Relaxed structures from a DFT study of WF6 adsorbed on bare bixbyite Y2O3(111)

They can include metastable forms and reference structures, such as a clean host or a free molecule. Learned potentials proposed many of the starting structures, and made any amorphous part.

A slab (F6O72WY48), relaxed in r2SCAN+rVV10 with the first 40 atoms held:
127
Lattice="14.9658 0 0 -7.4829 12.9608 0 0 0 29" pbc="T T F"
O -0.028 6.558 5
O -1.793 9.699 5
O 1.81 9.658 5.001
O 3.585 6.307 5.317
O -3.818 6.697 5.316
O 0.222 12.912 5.317
O 9.199 3.11 5.449
O 7.665 6.412 5.45
O 10.955 0.029 5.457
O 5.573 3.434 5.451
O 2.027 3.454 5.459
O 9.457 9.473 5.458
Y 7.277 2.026 5.811
Y 9.565 5.29 5.811
Y 5.596 5.64 5.811
Y -0.003 8.639 5.75
Y -1.866 5.791 5.893
Y 3.393 8.45 5.894
Y -1.538 11.675 5.894
Y 11.103 2.109 6.04
Y 3.754 2.286 6.041
Y 1.62 5.535 6.039
Y 7.582 8.562 6.041
Y -3.504 8.785 6.039
Y 1.873 11.597 6.039
Y 0.318 2.337 6.259
Y -5.621 11.512 6.259
Y 5.294 12.068 6.259
O 1.976 0.774 6.368
O 13.301 1.325 6.368
O 7.161 10.857 6.368
O 5.379 0.816 6.641
O 11.563 4.25 6.64
O 5.496 7.889 6.642
O -0.355 4.382 6.806
O 3.86 10.463 6.805
O -3.515 11.072 6.805
O -1.696 7.598 7.076
O 1.743 7.694 7.076
O -0.058 10.624 7.076
O 7.552 2.29 7.978
O 5.678 5.28 7.981
O 9.204 5.404 7.977
O 10.994 1.898 8.211
O 3.627 2.488 8.214
O 7.814 8.576 8.214
O 0.294 2.102 8.438
O 2.01 5.131 8.357
O -4.055 8.651 8.357
O -5.793 11.648 8.44
O 2.023 12.143 8.364
O 5.504 12.155 8.442
Y 2.14 0.875 8.805
Y 5.587 1.353 8.817
Y 13.13 1.409 8.833
Y 11.012 4.162 8.808
Y 5.846 7.464 8.811
Y 7.175 10.669 8.846
Y 0.007 4.317 9.013
Y 7.481 4.332 9.021
Y -3.723 10.781 9.02
Y 3.722 10.802 9.03
Y 9.104 1.191 9.212
Y 3.946 4.487 9.23
Y 1.823 7.242 9.206
Y 9.379 7.303 9.23
Y -2.142 7.732 9.189
Y 0.274 10.942 9.219
O -0.286 6.509 9.594
O 1.963 9.452 9.618
O -1.702 9.9 9.593
O -2.007 3.508 9.672
O 5.442 9.473 9.685
O -3.435 12.944 9.678
O 11.315 6.142 9.825
O 3.96 6.742 9.824
O 7.137 0.101 9.862
O 5.749 3.255 10.052
O 9.284 3.368 10.055
O 7.409 6.368 10.061
O 1.7 1.036 10.947
O 13.21 0.937 10.96
O 7.567 10.956 10.97
O 0.366 4.244 11.228
O 3.589 11.151 11.248
O -3.905 10.589 11.267
O 9.488 0.76 11.394
O 3.396 4.389 11.412
O 9.602 7.852 11.396
O 0.239 10.789 11.533
O -1.976 7.808 11.594
O 1.646 7.333 11.666
Y -0.309 6.28 11.778
Y 2.132 9.562 11.813
Y -1.859 9.927 11.823
Y -4.073 12.838 11.918
Y 7.552 0.098 12.046
Y -1.625 3.102 11.986
Y 11.205 6.351 12.002
Y 3.844 6.547 11.999
Y 5.603 9.996 11.996
Y 1.867 2.85 12.148
Y 11.574 0.186 12.171
Y 9.378 3.034 12.226
Y 5.41 3.36 12.217
Y 7.678 6.629 12.231
Y 9.05 9.925 12.195
Y 14.946 -0.001 12.274
O 7.311 2.241 12.528
O -2.033 5.177 12.561
O 9.38 5.222 12.578
O 5.761 5.545 12.57
O 3.984 8.628 12.552
O 3.848 1.897 12.662
O 11.379 2.341 12.704
O 7.268 8.703 12.729
O 0.029 2.078 13.017
O -5.697 11.947 13.005
O 5.676 11.934 13.03
O -1.997 12.125 12.964
F -0.673 9.98 13.926
F -2.938 10.08 14.061
F 0.201 12.166 14.205
W -1.686 11.528 14.672
F 5.917 0.325 15.267
F -3.25 11.731 15.632
F -0.862 10.876 16.207

A slab (F6O72WY48), relaxed in r2SCAN+rVV10 with the first 40 atoms held:
127
Lattice="14.9658 0 0 -7.4829 12.9608 0 0 0 29" pbc="T T F"
O -0.028 6.558 5
O -1.793 9.699 5
O 1.81 9.658 5.001
O 3.585 6.307 5.317
O -3.818 6.697 5.316
O 0.222 12.912 5.317
O 9.199 3.11 5.449
O 7.665 6.412 5.45
O 10.955 0.029 5.457
O 5.573 3.434 5.451
O 2.027 3.454 5.459
O 9.457 9.473 5.458
Y 7.277 2.026 5.811
Y 9.565 5.29 5.811
Y 5.596 5.64 5.811
Y -0.003 8.639 5.75
Y -1.866 5.791 5.893
Y 3.393 8.45 5.894
Y -1.538 11.675 5.894
Y 11.103 2.109 6.04
Y 3.754 2.286 6.041
Y 1.62 5.535 6.039
Y 7.582 8.562 6.041
Y -3.504 8.785 6.039
Y 1.873 11.597 6.039
Y 0.318 2.337 6.259
Y -5.621 11.512 6.259
Y 5.294 12.068 6.259
O 1.976 0.774 6.368
O 13.301 1.325 6.368
O 7.161 10.857 6.368
O 5.379 0.816 6.641
O 11.563 4.25 6.64
O 5.496 7.889 6.642
O -0.355 4.382 6.806
O 3.86 10.463 6.805
O -3.515 11.072 6.805
O -1.696 7.598 7.076
O 1.743 7.694 7.076
O -0.058 10.624 7.076
O 7.547 2.278 7.981
O 5.677 5.27 7.978
O 9.2 5.396 7.978
O 10.992 1.897 8.213
O 3.625 2.479 8.214
O 7.818 8.573 8.212
O 0.286 2.12 8.441
O 2.012 5.124 8.358
O -4.051 8.642 8.364
O -5.802 11.65 8.442
O 2.028 12.136 8.357
O 5.509 12.165 8.438
Y 2.132 0.879 8.846
Y 5.572 1.331 8.811
Y 13.131 1.417 8.805
Y 10.995 4.163 8.817
Y 5.849 7.456 8.809
Y 7.175 10.668 8.833
Y 0.002 4.346 9.02
Y 7.468 4.313 9.021
Y -3.74 10.783 9.031
Y 3.735 10.808 9.013
Y 9.101 1.175 9.23
Y 3.946 4.472 9.23
Y 1.851 7.24 9.189
Y 9.376 7.289 9.212
Y -2.137 7.728 9.218
Y 0.293 10.919 9.206
O -0.246 6.538 9.594
O 1.983 9.459 9.594
O -1.691 9.936 9.618
O -2.016 3.515 9.679
O 5.442 9.47 9.673
O -3.448 12.938 9.685
O 7.141 0.059 9.824
O 3.983 6.728 9.826
O 11.304 6.131 9.862
O 5.74 3.232 10.061
O 9.266 3.352 10.052
O 7.4 6.356 10.055
O 13.212 0.955 10.948
O 1.688 1.076 10.97
O 7.543 10.972 10.96
O -3.976 10.494 11.248
O 3.619 11.156 11.228
O 0.258 4.285 11.269
O 9.46 0.747 11.412
O 3.359 4.39 11.396
O 9.556 7.838 11.393
O -1.987 7.774 11.532
O 1.703 7.346 11.594
O 0.303 10.721 11.666
Y -0.191 6.388 11.823
Y 2.192 9.554 11.779
Y -1.87 10.027 11.813
Y -1.605 3.015 11.919
Y 7.368 0.056 11.999
Y 3.856 6.529 12.002
Y 11.099 6.494 12.045
Y 5.603 10.003 11.987
Y -3.982 12.816 11.997
Y 11.557 0.193 12.148
Y 1.839 2.875 12.195
Y 9.345 3.006 12.218
Y 5.379 3.335 12.231
Y 7.643 6.606 12.226
Y 9.011 9.931 12.171
Y 7.487 12.945 12.275
O 9.364 5.213 12.529
O 7.277 2.217 12.57
O 5.747 5.512 12.579
O 4.009 8.612 12.561
O -1.987 12.098 12.551
O 3.788 1.944 12.73
O 11.392 2.384 12.662
O 7.242 8.684 12.705
O -0.021 2.054 13.006
O -2.028 5.172 12.966
O -5.696 11.91 13.031
O 5.663 11.947 13.017
F -0.831 7.393 13.923
F 0.216 5.383 14.063
F -3.16 7.061 14.204
W -1.666 5.743 14.672
F 11.716 4.978 15.274
F -1.065 4.279 15.623
F -1.499 6.781 16.207
